Orthorhombic Fr2GeP2 from first principles

The starting structure is a guess, made by putting other elements into another crystal's structure, with its cell estimated from like compounds, by learned potentials and a fit to DFT's volumes.

The geometry is from HSE06 (our DFT code, 480 eV cutoff) under symmetry constraints. Values from r2SCAN (our DFT code), SCAN (VASP) and the hybrid HSEsol (our DFT code) follow a separate relaxation.

Computing times, on virtual CPUs of a shared AMD EPYC server
Method | k-points | One run
HSE06 (our DFT code) | 5×5×5 | 56 s on 8 CPUs
r2SCAN (our DFT code) | 5×5×5 | 78 s on 1 CPU
SCAN (VASP) | 5×5×5 | not given
HSEsol (our DFT code) | 2×2×2 | 65 s on 1 CPU
HSE06+SOC (VASP) | 3×3×3 | not given
One run is the wall time to compute the 10-atom cell from scratch, at fixed geometry with those k-points, plus any analysis of its bands, orbitals and charges, which differs between methods. Semilocal runs correct the energies, forces and stresses of HSEsol (our DFT code) for a coarse k-mesh, and a single run's time leaves them out.

The formation energy's elemental references include orthorhombic P. HSEsol is HSE06's screened hybrid on PBEsol in place of PBE.

Property | Method and value
Formation energy (eV/atom) | HSE06 gives −0.382, r2SCAN gives −0.461, SCAN gives −0.447
Bulk modulus (GPa) | HSEsol gives 20
Shear modulus (GPa) | HSEsol gives 9

At 0 K, PBEsol in our DFT code finds no imaginary vibration at the zone centre.

The crystal is orthorhombic (Ibam). Its primitive cell in extended XYZ format, in Å:
10
Lattice="-3.8818 7.316 3.2117 3.8818 -7.316 3.2117 3.8818 7.316 -3.2117" pbc="T T T"
P 1.176 1.276 3.212
P 2.706 6.04 0
P -2.706 6.04 3.212
P 6.587 1.276 0
Ge 0 0 4.818
Ge 0 0 1.606
Fr 1.346 5.169 3.212
Fr 2.536 2.147 0
Fr 1.346 9.463 0
Fr 2.536 -2.147 3.212